Relaxed point defects in CaPt3 (Pm-3m)

Each is one defect in a periodic cell, named by the atoms that it adds and removes. Nearby atoms may have rearranged, and its site needn't be the most stable one. Unless it was free, the lattice is the bulk crystal's, which may come from another functional.

One interstitial B atom (BCa16Pt48), relaxed in r2SCAN with the lattice free:
65
Lattice="-8.1542 -8.1542 0 0 8.1542 8.1542 16.3083 16.3083 -16.3083" pbc="T T T"
Pt 12.256 14.291 -14.264
Pt 14.269 16.304 -14.264
Pt 10.204 14.291 -12.212
Ca 12.243 16.317 -12.225
Pt 14.269 18.356 -12.212
Pt 4.095 6.125 -10.187
Pt 6.127 8.157 -10.187
Pt 8.152 10.202 -10.175
Pt 10.204 12.254 -10.175
Pt 8.159 14.279 -10.187
Pt 10.204 16.304 -10.198
Pt 12.256 18.356 -10.198
Pt 14.281 20.401 -10.187
Ca 4.099 8.153 -8.159
Pt 6.139 10.202 -8.162
Pt 10.204 14.267 -8.162
Pt 14.281 22.433 -8.155
Ca 8.165 12.241 -8.149
Pt 0.014 2.048 -6.11
Pt 2.05 4.083 -6.11
Pt 4.102 6.113 -6.11
Pt 6.139 8.15 -6.11
Pt 4.194 10.202 -6.11
Pt 6.139 12.254 -6.11
Pt 8.152 14.267 -6.11
Pt 10.204 16.212 -6.11
B 10.204 18.356 -6.11
Ca 0.011 4.087 -4.07
Pt 2.05 6.113 -4.058
Ca 4.099 8.153 -4.06
Pt 6.139 10.202 -4.058
Ca 4.099 12.251 -4.06
Pt 6.127 14.279 -4.064
Ca 8.155 16.307 -4.06
Pt 10.204 18.356 -3.965
Pt -4.059 -2.03 -2.032
Pt -2.027 0.002 -2.032
Pt -0.002 2.048 -2.044
Pt 2.05 4.1 -2.044
Pt 0.005 6.125 -2.032
Pt 2.05 8.15 -2.021
Pt 4.102 10.202 -2.021
Pt 6.127 12.247 -2.032
Ca -4.065 0.008 0.005
Pt -2.039 2.048 -0.007
Ca 0.001 4.097 -0.004
Pt 2.05 6.136 -0.007
Ca 0.011 8.163 0.005
Pt 2.05 10.202 0.009
Ca 4.089 12.241 0.005
Pt 6.127 14.279 -0.001
Pt -6.104 -3.962 2.045
Pt -4.069 2.048 2.045
Pt -0.094 2.048 2.045
Pt -2.039 4.1 2.045
Pt -0.002 6.136 2.045
Pt 2.05 8.166 2.045
Ca -4.065 4.087 4.084
Ca 0.001 4.097 4.094
Pt -2.027 6.125 4.09
Ca 0.011 8.163 4.084
Pt 2.05 10.202 4.08
Pt -6.104 2.048 8.055
Ca -4.055 4.097 8.15
Ca 0.001 8.153 8.15
